Relaxed surfaces of Fe3Sn4 (C2/m)

Miller indices refer to the conventional cell with roughly a = 12.4 Å, b = 4.2 Å, c = 5.3 Å, beta = 108.8°. A slab's termination, or an adsorbate's site, needn't be the most stable one. Unless it was free, the lattice is the bulk crystal's, which may come from another functional.

A (20-1) slab with O added as an adsorbate (Fe12OSn16, net moment 0.6 μB), relaxed in RPBE with the first 16 atoms held:
29
Lattice="2.1276 6.8685 0 -8.5104 0 0 0 0 23.4309" pbc="T T F"
Sn -4.255 4.716 6.149
Sn 0 4.716 6.149
Sn -6.383 1.511 7.231
Sn -2.128 1.511 7.231
Fe -6.383 4.156 7.901
Fe -2.128 4.156 7.901
Fe -6.383 6.849 7.949
Fe -2.128 6.849 7.949
Fe -4.255 2.752 8.362
Fe 0 2.752 8.362
Sn -4.255 5.533 9.014
Sn 0 5.533 9.014
Sn -6.383 3.222 10.444
Sn -2.128 3.222 10.444
Sn -4.255 0.979 10.483
Sn 0 0.979 10.483
Sn 0.07 5.527 11.918
Sn -4.269 5.52 11.972
Fe -6.356 1.417 12.525
Fe -2.125 1.454 12.594
Fe -0.027 0.021 12.931
Fe -4.241 0.004 12.979
Fe -6.366 4.177 12.973
Fe -2.085 4.224 12.986
Sn -4.262 2.661 13.692
Sn 0.053 2.659 13.668
O -1.687 5.558 14.292
Sn -4.639 6.739 14.905
Sn 0.118 6.761 14.992

A (20-1) slab with CO added as an adsorbate (CFe12OSn16, net moment 1.7 μB), relaxed in RPBE with the first 16 atoms held:
30
Lattice="2.1276 6.8685 0 -8.5104 0 0 0 0 23.4309" pbc="T T F"
Sn -4.255 4.716 6.149
Sn 0 4.716 6.149
Sn -6.383 1.511 7.231
Sn -2.128 1.511 7.231
Fe -6.383 4.156 7.901
Fe -2.128 4.156 7.901
Fe -6.383 6.849 7.949
Fe -2.128 6.849 7.949
Fe -4.255 2.752 8.362
Fe 0 2.752 8.362
Sn -4.255 5.533 9.014
Sn 0 5.533 9.014
Sn -6.383 3.222 10.444
Sn -2.128 3.222 10.444
Sn -4.255 0.979 10.483
Sn 0 0.979 10.483
Sn -4.306 5.49 11.977
Sn 0.062 5.502 11.995
Fe -6.425 1.383 12.486
Fe -2.084 1.416 12.494
Fe -4.259 0.003 12.909
Fe -2.124 4.213 12.938
Fe -8.497 0.037 13.14
Fe -6.372 4.102 13.116
Sn -4.23 2.634 13.53
Sn -0.017 2.68 13.596
Sn -4.003 6.67 14.823
Sn -0.279 6.674 14.831
C -6.371 4.273 14.882
O -6.37 4.244 16.06
